Relaxed structures from a DFT study of gaseous Nb(NMe2)3; name: tris(dimethylamido)niobium

They can include metastable forms and fragments. An ion may have rearranged or come apart. Learned potentials proposed many of the starting structures.

The neutral form of Nb(NMe2)3 (6 C, 18 H, 3 N and 1 Nb atoms, triplet), relaxed in ωB97X-D3(BJ):
28
pbc="F F F"
Nb 0.052 0.643 -0.172
C 2.605 0.315 -1.345
N 1.236 -0.107 -1.573
C 1.097 -1.155 -2.555
H 3.044 0.826 -2.222
H 2.648 1.043 -0.507
H 3.265 -0.532 -1.07
H 0.042 -1.462 -2.633
H 1.693 -2.052 -2.289
H 1.428 -0.825 -3.559
C 1.571 0.629 2.475
N 0.57 -0.007 1.643
C 0.129 -1.278 2.185
H 2.466 -0.011 2.616
H 1.179 0.871 3.483
H 1.904 1.579 2.022
H -0.334 -1.158 3.185
H -0.625 -1.734 1.522
H 0.965 -1.999 2.293
C -2.627 0.463 -1.565
N -1.917 0.743 -0.332
C -2.803 0.967 0.796
H -1.914 0.293 -2.389
H -3.282 1.306 -1.859
H -3.263 -0.44 -1.476
H -2.217 1.141 1.713
H -3.46 0.093 0.975
H -3.454 1.848 0.635

The cation of Nb(NMe2)3 (6 C, 18 H, 3 N and 1 Nb atoms, charge +1, doublet), relaxed in ωB97X-D3(BJ):
28
pbc="F F F"
Nb -0.003 -0.225 0.007
C 2.516 -0.448 -1.227
N 1.13 -0.087 -1.534
C 0.918 0.311 -2.92
H 3.193 0.413 -1.352
H 2.607 -0.814 -0.188
H 2.85 -1.269 -1.881
H -0.112 0.657 -3.073
H 1.119 -0.532 -3.603
H 1.596 1.14 -3.18
C 2.07 0.436 2.234
N 0.765 0.007 1.748
C -0.192 -0.3 2.814
H 2.564 -0.375 2.795
H 1.954 1.304 2.905
H 2.717 0.739 1.4
H -0.423 0.595 3.415
H -1.136 -0.691 2.395
H 0.21 -1.085 3.474
C -2.336 -0.4 -1.554
N -1.897 -0.017 -0.21
C -2.977 0.449 0.651
H -1.496 -0.816 -2.139
H -2.747 0.463 -2.103
H -3.102 -1.19 -1.496
H -2.582 0.805 1.613
H -3.703 -0.36 0.839
H -3.505 1.288 0.17

The anion of Nb(NMe2)3 (6 C, 18 H, 3 N and 1 Nb atoms, charge -1, quartet), relaxed in ωB97X-D3(BJ):
28
pbc="F F F"
Nb -0.005 -0.007 -0.001
C 0.21 -0.766 -3.038
N 0.606 0.138 -1.991
C 1.483 1.159 -2.502
H -0.334 -0.255 -3.869
H -0.462 -1.546 -2.639
H 1.077 -1.288 -3.511
H 1.782 1.849 -1.694
H 2.42 0.742 -2.945
H 1.009 1.775 -3.305
C -1.784 2.31 1.134
N -1.741 0.963 0.63
C -3.055 0.378 0.62
H -0.773 2.752 1.138
H -2.436 2.981 0.523
H -2.175 2.369 2.18
H -3.014 -0.654 0.232
H -3.516 0.331 1.637
H -3.776 0.943 -0.021
C 0.946 -2.511 1.633
N 1.128 -1.11 1.36
C 2.201 -0.57 2.153
H 1.856 -3.118 1.408
H 0.695 -2.715 2.703
H 0.122 -2.918 1.021
H 2.335 0.505 1.938
H 2.019 -0.668 3.251
H 3.18 -1.071 1.955
